Relaxed structures: GaSb/In0.6875Al0.3125As0.9375Sb0.0625 on In0.875Al0.125As(110)

Each layer is strained to the substrate's lattice, and an alloy is one quasirandom cell.

Bulk GaSb, strained in its (110) plane (GaSb), relaxed in r2SCAN+rVV10:
{"group": "Imm2", "cell": {"a": 4.267, "b": 4.352, "c": 6.034}, "sites": [["Ga", "2a", 0, 0, 0.0015], ["Sb", "2b", 0, 0.5, 0.2485]]}

Bulk In0.6875Al0.3125As0.9375Sb0.0625, strained in its (110) plane (5 Al, 15 As, 11 In and 1 Sb atoms), relaxed in r2SCAN+rVV10:
32
Lattice="8.5334 0 0 0 12.068 0 0 0 8.4069" pbc="T T T"
In 4.283 6.134 1.045
Al 8.516 6.116 1.036
As 2.152 10.446 0.959
In 4.288 11.982 1.035
As 2.035 4.686 1.079
As 6.498 4.656 1.068
As 6.383 10.359 1.058
In 8.514 11.902 1.121
As 4.266 1.485 3.139
In 2.1 3.006 3.148
In 6.435 2.997 3.147
As 8.431 7.555 3.056
Al 6.422 9.02 3.147
As 4.37 7.671 3.163
In 2.112 9.014 3.152
As 0.003 1.366 3.252
As 2.146 4.613 5.233
As 6.387 4.581 5.243
As 6.492 10.419 5.236
Al 8.518 11.885 5.177
In 4.284 6.134 5.261
In 8.516 6.113 5.274
As 2.045 10.504 5.334
In 4.286 11.982 5.267
Sb 8.523 1.408 7.265
As 4.265 7.751 7.343
As 4.27 1.518 7.368
In 2.177 3.106 7.373
In 6.35 3.095 7.374
Al 2.103 9.043 7.351
Al 6.43 9.037 7.353
As 0 7.64 7.452

A superlattice of the two layers (10 Al, 30 As, 32 Ga, 22 In and 34 Sb atoms), relaxed in r2SCAN:
128
Lattice="8.5334 0 0 0 12.068 0 0 0 34.2203" pbc="T T T"
Ga 0.003 6.216 1.022
Ga 4.265 6.259 1.035
Ga 4.265 0.051 1.057
Sb 2.148 4.692 1.111
Sb 6.386 4.703 1.131
Sb 2.151 10.548 1.092
Sb 6.384 10.55 1.058
Ga 0.002 12.043 1.153
Sb -0.001 1.601 3.232
Sb 4.267 1.595 3.213
Ga 2.138 3.142 3.254
Ga 6.395 3.143 3.262
Sb 0.002 7.634 3.261
Sb 4.266 7.623 3.292
Ga 2.144 9.144 3.311
Ga 6.391 9.144 3.287
Ga 4.268 0.124 5.416
Ga 8.532 0.131 5.426
Ga -0.001 6.123 5.425
Ga 4.268 6.103 5.436
Sb 6.403 10.664 5.442
Sb 2.128 4.589 5.459
Sb 6.405 4.589 5.463
Sb 2.131 10.669 5.452
Sb 4.267 1.596 7.609
Sb 8.532 1.591 7.619
Ga 2.13 3.116 7.643
Ga 6.403 3.116 7.644
Sb 0 7.623 7.602
Sb 4.266 7.626 7.591
Ga 2.132 9.154 7.615
Ga 6.401 9.155 7.617
Ga 4.268 0.094 9.774
Ga 8.531 0.089 9.777
Sb 2.134 4.617 9.813
Sb 6.399 4.617 9.809
Ga 4.267 6.146 9.769
Ga 8.532 6.147 9.795
Sb 2.134 10.638 9.796
Sb 6.399 10.633 9.811
Sb 8.532 1.586 11.942
Sb 4.266 7.637 11.938
Sb 4.267 1.577 11.953
Ga 2.135 3.108 11.985
Ga 6.397 3.11 11.978
Sb 0 7.644 11.97
Ga 2.137 9.166 11.985
Ga 6.396 9.166 12.016
Ga 0 0.103 14.112
Ga 4.266 0.113 14.147
Sb 6.403 4.616 14.143
Ga 0.002 6.142 14.13
Ga 4.264 6.13 14.084
Sb 2.13 4.606 14.16
Sb 2.13 10.639 14.178
Sb 6.403 10.639 14.223
Sb 4.266 7.611 16.246
Sb 4.27 1.646 16.295
Sb 8.529 1.606 16.266
Ga 6.421 3.158 16.346
Ga 2.114 9.108 16.345
Ga 2.11 3.161 16.383
Sb 0 7.538 16.362
Ga 6.418 9.104 16.406
As 6.506 4.467 18.425
As 2.132 10.456 18.381
As 2.027 4.505 18.453
In 4.286 5.927 18.482
Al 8.513 5.927 18.511
As 6.405 10.364 18.524
In 4.293 11.939 18.463
In 8.51 11.945 18.465
As 8.43 7.449 20.461
As 4.368 7.572 20.528
In 2.105 8.929 20.519
Al 6.428 8.928 20.547
As 4.265 1.389 20.596
In 2.097 2.888 20.563
In 6.437 2.878 20.556
As 0.003 1.269 20.688
As 2.15 4.536 22.619
As 6.382 4.505 22.625
As 6.489 10.306 22.647
Al 8.519 11.764 22.589
In 8.517 6.029 22.692
In 4.283 6.068 22.662
As 2.045 10.386 22.733
In 4.283 11.869 22.698
Sb 8.523 1.308 24.667
As 4.27 1.423 24.784
In 2.176 3.014 24.752
In 6.35 3.004 24.752
As 4.265 7.66 24.764
Al 2.102 8.948 24.76
Al 6.43 8.942 24.762
As -0.001 7.549 24.869
Al 8.515 6.017 26.845
As 2.15 10.361 26.768
As 2.034 4.588 26.869
As 6.5 4.557 26.861
In 4.283 6.035 26.87
As 6.384 10.275 26.859
In 4.288 11.897 26.865
In 8.514 11.823 26.95
In 2.1 2.924 28.943
As 8.429 7.45 28.863
In 2.112 8.91 28.945
Al 6.422 8.917 28.925
As 4.267 1.404 28.971
In 6.435 2.915 28.951
As 4.372 7.564 29
As 0.003 1.286 29.09
As 2.148 4.526 31.03
As 6.49 10.337 30.98
Al 8.518 11.795 31.012
As 6.387 4.481 31.063
In 4.288 6.043 31.123
In 8.514 6.018 31.092
As 2.049 10.421 31.112
In 4.289 11.883 31.086
Sb 8.529 1.296 33.133
In 2.198 2.971 33.127
Al 2.113 8.99 33.129
Al 6.421 8.99 33.083
As 4.267 1.373 33.218
In 6.333 2.964 33.174
As -0.001 7.634 33.21
As 4.268 7.678 33.217
